Relaxed structures from a DFT study of interstitial O in a stack of amorphous ZrO2 between Pt(111) electrodes

They can include metastable forms and reference structures, such as a clean host or a free molecule. Learned potentials proposed many of the starting structures, and made any amorphous part.

A periodic cell (O91Pt75Zr45), relaxed in r2SCAN:
211
Lattice="10.0476 0 0 0.3865 10.0402 0 0.5247 0.1948 28.5587" pbc="T T T"
Pt 5.493 2.518 0.006
Pt 3.557 4.505 0.029
Pt 9.012 5.831 0.11
Pt 5.171 9.897 0.095
Pt 7.048 7.905 0.197
Pt 1.71 0.705 2.208
Pt 5.194 4.15 2.237
Pt 1.327 8.093 2.174
Pt 9.037 0.065 2.263
Pt 4.329 1.444 2.314
Pt 7.032 2.103 2.286
Pt 9.661 2.762 2.252
Pt 2.39 3.403 2.344
Pt 7.847 4.802 2.348
Pt 3.198 6.039 2.284
Pt 4.032 8.68 2.271
Pt 0.542 5.428 2.375
Pt 5.96 6.776 2.369
Pt 8.694 7.456 2.396
Pt 6.73 9.504 2.375
Pt 1.021 2.318 4.428
Pt 3.256 0.032 4.499
Pt 4.153 3.171 4.516
Pt 2.831 7.553 4.523
Pt 0.937 9.649 4.548
Pt 5.895 0.992 4.575
Pt 8.519 1.629 4.566
Pt 6.763 3.713 4.581
Pt 9.384 4.395 4.615
Pt 2.067 4.956 4.648
Pt 4.843 5.717 4.568
Pt 5.641 8.298 4.6
Pt 8.313 9.033 4.633
Pt 7.562 6.376 4.68
Pt 10.22 7.034 4.685
O 2.816 1.847 5.185
Pt 10.203 1.197 6.818
Pt 5.544 2.538 6.828
Pt 4.387 7.261 6.804
Pt 5.163 9.913 6.825
Pt 7.486 0.552 6.918
Pt 8.266 3.193 6.857
Pt 0.943 3.826 6.861
Pt 3.64 4.558 6.895
Pt 6.339 5.211 6.865
Pt 1.691 6.538 6.931
Pt 7.132 7.919 6.903
Pt 2.401 9.199 6.893
Pt 9.071 5.871 7.008
Pt 9.767 8.582 7.022
Pt 2.882 1.806 7.159
Pt 9.777 2.747 9.113
Pt 5.907 6.772 9.093
Pt 3.978 8.856 9.101
Pt 5.157 4.046 9.182
Pt 7.808 4.668 9.205
Pt 0.511 5.378 9.221
Pt 3.267 6.151 9.153
Pt 6.644 9.468 9.181
Pt 8.984 0.131 9.27
Pt 4.386 1.423 9.338
Pt 7.022 2.075 9.26
Pt 2.457 3.389 9.298
Pt 8.504 7.36 9.334
Pt 1.225 8.141 9.261
Pt 1.65 0.765 9.382
O 0.969 5.138 11.202
O 3.585 6.581 11.248
O 9.262 0.441 11.331
O 0.918 7.943 11.277
O 8.149 6.967 11.416
Zr 2.913 4.597 11.738
Zr 5.771 6.468 11.743
O 3.368 0.095 11.91
Zr 9.143 4.988 12.012
Zr 1.198 1.49 12.112
Zr 2.783 8.357 12.083
O 9.78 2.869 12.242
O 7.315 9.746 12.232
Zr 7.822 1.755 12.253
O 7.485 3.825 12.331
O 4.921 4.704 12.296
Zr 9.208 8.64 12.266
O 2.721 2.759 12.616
O 5.049 8.011 12.909
O 1.38 9.754 13.001
Zr 5.04 0.2 13.075
O 5.858 2.025 13.105
O 9.729 5.952 13.55
O 6.677 6.061 13.488
O 2.372 5.083 13.636
Zr 6.113 4.026 13.937
O 2.424 7.729 13.935
O 8.336 1.221 14.076
O 9.327 8.515 14.203
O 1.163 1.733 14.434
O 3.549 0.265 14.628
Zr 2.464 3.3 14.69
Zr 1.157 6.303 14.906
Zr 5.7 7.352 14.876
O 6.322 9.473 14.95
Zr 1.971 9.652 15.043
O 4.484 3.354 15.057
O 7.841 3.864 15.175
O 0.642 4.057 15.363
Zr 9.34 2.38 15.462
O 5.644 5.446 15.711
O 7.436 7.342 15.836
Zr 8.336 9.342 15.767
O 9.929 0.32 16.025
O 1.436 7.97 16.16
O 2.554 5.531 16.311
O 4.404 7.934 16.332
Zr 4.937 10.05 16.526
Zr 7.646 5.44 16.611
O 9.639 5.857 16.823
O 7.742 1.169 16.863
O 2.636 3.065 16.869
O 2.61 0.164 17.118
Zr 4.567 4.123 17.061
O 4.874 1.776 17.43
O 9.82 2.651 17.445
Zr 1.016 4.393 17.522
O 8.993 8.686 17.547
O 6.53 3.907 17.591
Zr 2.755 7.403 17.636
O 6.19 9.238 17.938
Zr 9.663 0.453 18.114
O 4.36 5.88 18.282
O 1.469 6.196 18.523
O 7.571 6.403 18.472
Zr 2.824 1.837 18.628
Zr 6.716 1.969 18.587
Zr 9.694 7.193 18.794
O 1.106 8.696 18.791
Zr 5.685 7.658 19.038
O 4.336 3.297 19.211
O 1.765 3.551 19.213
O 1.111 1.018 19.325
O 3.733 8.162 19.302
O 8.235 0.649 19.509
O 9.651 5.154 19.695
O 7.492 3.218 19.966
O 3.378 0.746 20.315
O 5.888 1.16 20.261
Zr 4.203 4.987 20.28
Zr 7.702 5.07 20.258
O 5.922 5.976 20.307
O 8.671 7.957 20.532
Zr 2.145 9.351 20.519
O 6.056 8.539 20.899
Zr 0.954 4.126 21.041
O 2.461 5.481 21.008
Zr 7.619 9.836 21.094
O 1.069 7.639 21.281
Zr 4.457 1.77 21.68
O 2.277 2.744 21.764
O 0.668 0.263 21.923
O 4.953 3.746 21.875
O 3.349 8.697 22.146
O 8.178 5.572 22.159
O 4.441 6.415 22.17
O 9.765 3.064 22.32
Zr 9.424 7.306 22.436
O 6 0.628 22.673
O 10.628 5.486 22.697
Zr 2.396 6.743 22.699
Zr 5.167 8.3 22.757
O 8.207 8.937 23.018
Zr 1.161 1.66 23.114
O 3.383 1.353 23.495
Zr 5.126 5.026 23.526
Zr 9.042 4.329 23.776
O 3 4.958 23.799
O 1.009 7.867 23.86
O 6.915 4.033 24.011
O 6.034 6.819 24.059
O 8.952 1.283 24.191
O 9.041 6.248 24.532
O 3.606 7.529 24.523
Zr 7.139 0.218 24.593
O 5.447 9.36 24.593
O 0.899 3.328 24.823
O 1.427 0.537 25.114
O 5.767 1.742 25.343
Zr 3.797 0.914 25.366
O 4.74 4.563 25.531
Zr 1.911 8.401 25.517
Zr 2.578 4.423 25.663
Zr 5.349 7.633 25.805
O 7.336 8.49 25.827
Zr 9.806 1.809 25.941
O 8.606 3.577 25.855
Zr 6.54 3.586 25.988
Zr 8.61 7.011 26.244
O 3.165 2.532 26.402
O 2.092 6.315 26.363
O 8.081 0.829 26.474
O 6.837 5.842 26.48
O 10.143 8.403 26.489
O 3.705 9.182 26.457
Pt 2.17 6.625 28.437
Pt 3.054 9.383 28.446
Pt 7.955 0.73 28.504
Pt 0.65 1.373 28.524
Pt 3.322 2.082 28.458
Pt 8.778 3.404 28.505
Pt 1.376 4.025 28.534
Pt 6.8 5.426 28.526
Pt 4.902 7.344 28.544
Pt 10.33 8.722 28.527

A periodic cell (O91Pt75Zr45), relaxed in r2SCAN:
211
Lattice="10.0476 0 0 0.3865 10.0402 0 0.5247 0.1948 28.5587" pbc="T T T"
Pt 5.545 2.615 0.048
Pt 8.296 3.305 0.008
Pt 6.308 5.315 0.024
Pt 4.417 7.261 0.009
Pt 3.617 4.605 0.06
Pt 9.053 5.925 0.127
Pt 5.197 9.989 0.092
Pt 7.08 7.987 0.209
Pt 9.1 0.14 2.244
Pt 1.751 0.808 2.169
Pt 1.352 8.174 2.156
Pt 4.409 1.517 2.332
Pt 7.176 2.212 2.287
Pt 9.855 2.822 2.313
Pt 2.494 3.494 2.325
Pt 5.214 4.196 2.332
Pt 3.26 6.178 2.324
Pt 4.03 8.876 2.307
Pt 6.809 9.646 2.343
Pt 7.903 4.864 2.37
Pt 0.607 5.515 2.374
Pt 5.964 6.864 2.391
Pt 8.701 7.53 2.41
Pt 8.711 1.692 4.549
Pt 1.384 2.339 4.527
Pt 2.88 7.739 4.538
Pt 5.605 8.512 4.481
Pt 1.015 9.729 4.508
Pt 3.313 0.365 4.604
Pt 6.022 1.078 4.615
Pt 4.064 3.056 4.578
Pt 6.777 3.764 4.585
Pt 9.48 4.4 4.593
Pt 2.129 5.046 4.636
Pt 4.832 5.778 4.604
Pt 8.343 9.099 4.64
Pt 7.561 6.444 4.682
Pt 10.254 7.092 4.651
O 5.609 8.632 6.502
Pt 0.249 1.233 6.794
Pt 3 1.777 6.835
Pt 5.641 2.609 6.799
Pt 8.283 3.226 6.82
Pt 0.962 3.861 6.827
Pt 7.607 0.586 6.946
Pt 3.636 4.537 6.882
Pt 6.347 5.316 6.86
Pt 1.678 6.55 6.933
Pt 4.256 7.173 6.904
Pt 2.47 9.25 6.87
Pt 9.117 5.87 6.992
Pt 7.422 7.942 7.049
Pt 9.915 8.625 6.963
Pt 5.048 0.206 7.754
Pt 9.739 2.724 9.078
Pt 2.465 3.33 9.115
Pt 5.88 6.86 9.095
Pt 5.174 4.06 9.161
Pt 7.8 4.681 9.176
Pt 0.486 5.341 9.211
Pt 3.23 6.079 9.207
Pt 3.845 8.773 9.165
Pt 8.942 0.121 9.271
Pt 1.671 0.792 9.255
Pt 7.029 2.092 9.334
Pt 1.127 8.085 9.251
Pt 8.437 7.352 9.444
Pt 4.337 1.555 9.752
Pt 6.543 9.562 9.991
O 0.982 5.022 11.187
O 9.274 0.395 11.338
O 3.543 6.473 11.286
O 0.9 7.837 11.278
O 8.149 6.884 11.482
Zr 2.906 4.466 11.7
Zr 5.732 6.398 11.726
Zr 9.165 4.939 12.004
O 7.245 9.677 12.04
O 3.521 10.1 11.981
Zr 2.726 8.236 12.1
Zr 1.126 1.332 12.172
Zr 7.802 1.755 12.189
O 9.766 2.808 12.233
O 4.915 4.606 12.263
Zr 9.237 8.581 12.274
O 7.487 3.803 12.352
O 2.685 2.644 12.576
O 5.012 7.992 12.858
Zr 4.93 0.174 13.012
O 5.826 1.958 13.059
O 1.222 9.575 13.072
O 9.783 5.93 13.53
O 6.604 6.018 13.488
O 2.411 4.959 13.632
Zr 6.082 3.976 13.936
O 8.276 1.174 14.013
O 2.458 7.623 13.961
O 9.086 8.457 14.184
O 1.113 1.631 14.388
O 3.507 0.314 14.596
Zr 2.465 3.165 14.658
Zr 5.633 7.316 14.846
Zr 1.197 6.179 14.903
O 6.252 9.438 14.876
O 4.476 3.265 15.066
Zr 1.953 9.558 15.086
O 7.818 3.824 15.169
O 0.654 3.968 15.334
Zr 9.285 2.308 15.42
O 5.583 5.404 15.687
Zr 8.234 9.283 15.797
O 7.335 7.298 15.873
O 9.869 0.232 15.982
O 1.378 7.869 16.149
O 4.275 7.947 16.222
O 2.591 5.447 16.341
Zr 4.894 10.03 16.476
Zr 7.595 5.401 16.615
O 7.691 1.139 16.821
O 9.605 5.758 16.81
O 2.606 2.993 16.853
Zr 4.49 4.128 17.049
O 2.55 0.124 17.068
O 9.793 2.567 17.403
O 4.824 1.693 17.489
Zr 0.984 4.315 17.502
O 6.466 3.872 17.556
Zr 2.739 7.369 17.647
O 8.968 8.636 17.558
O 6.187 9.138 17.805
Zr 9.651 0.397 18.085
O 4.386 5.923 18.28
O 1.453 6.134 18.495
O 7.576 6.354 18.484
Zr 2.805 1.805 18.627
Zr 6.703 1.962 18.56
Zr 9.687 7.147 18.793
O 1.11 8.639 18.771
Zr 5.696 7.658 19.048
O 4.262 3.343 19.169
O 1.682 3.48 19.207
O 1.098 0.953 19.297
O 3.741 8.191 19.272
O 8.221 0.636 19.475
O 9.647 5.159 19.742
O 7.474 3.224 19.929
O 5.876 1.158 20.234
O 3.364 0.757 20.326
Zr 4.227 4.996 20.294
Zr 7.705 5.063 20.292
O 5.939 5.993 20.322
O 8.673 7.956 20.531
Zr 2.14 9.331 20.515
O 6.058 8.561 20.899
O 2.475 5.49 20.989
Zr 0.968 4.129 21.053
Zr 7.626 9.849 21.092
O 1.072 7.638 21.28
Zr 4.462 1.775 21.683
O 2.291 2.758 21.776
O 0.677 0.27 21.915
O 4.974 3.752 21.866
O 3.357 8.688 22.123
O 8.179 5.588 22.189
O 4.456 6.416 22.177
O 9.773 3.081 22.326
Zr 9.429 7.318 22.444
O 6.038 0.678 22.665
O 10.643 5.499 22.705
Zr 2.406 6.748 22.704
Zr 5.17 8.302 22.768
O 8.215 8.954 23.013
Zr 1.161 1.66 23.116
O 3.397 1.341 23.483
Zr 5.153 5.037 23.539
Zr 9.063 4.351 23.797
O 3.023 4.973 23.806
O 1.027 7.883 23.855
O 6.931 4.045 24.025
O 6.048 6.832 24.072
O 8.987 1.296 24.183
O 9.06 6.273 24.549
O 3.626 7.567 24.503
Zr 7.16 0.252 24.592
O 5.472 9.383 24.582
O 0.92 3.358 24.831
O 1.448 0.565 25.111
O 5.781 1.769 25.341
Zr 3.816 0.937 25.363
O 4.768 4.601 25.544
Zr 1.926 8.427 25.515
Zr 2.604 4.457 25.675
Zr 5.364 7.663 25.815
O 7.347 8.522 25.835
Zr 9.829 1.845 25.944
O 8.629 3.611 25.853
Zr 6.564 3.606 26.011
Zr 8.62 7.043 26.261
O 3.204 2.573 26.386
O 2.146 6.363 26.369
O 3.726 9.208 26.445
O 8.086 0.891 26.461
O 6.854 5.869 26.517
O 10.153 8.442 26.475
Pt 3.347 2.169 28.444
Pt 2.212 6.713 28.445
Pt 3.083 9.479 28.435
Pt 7.977 0.808 28.49
Pt 0.667 1.468 28.498
Pt 10.356 8.806 28.511
Pt 1.42 4.119 28.555
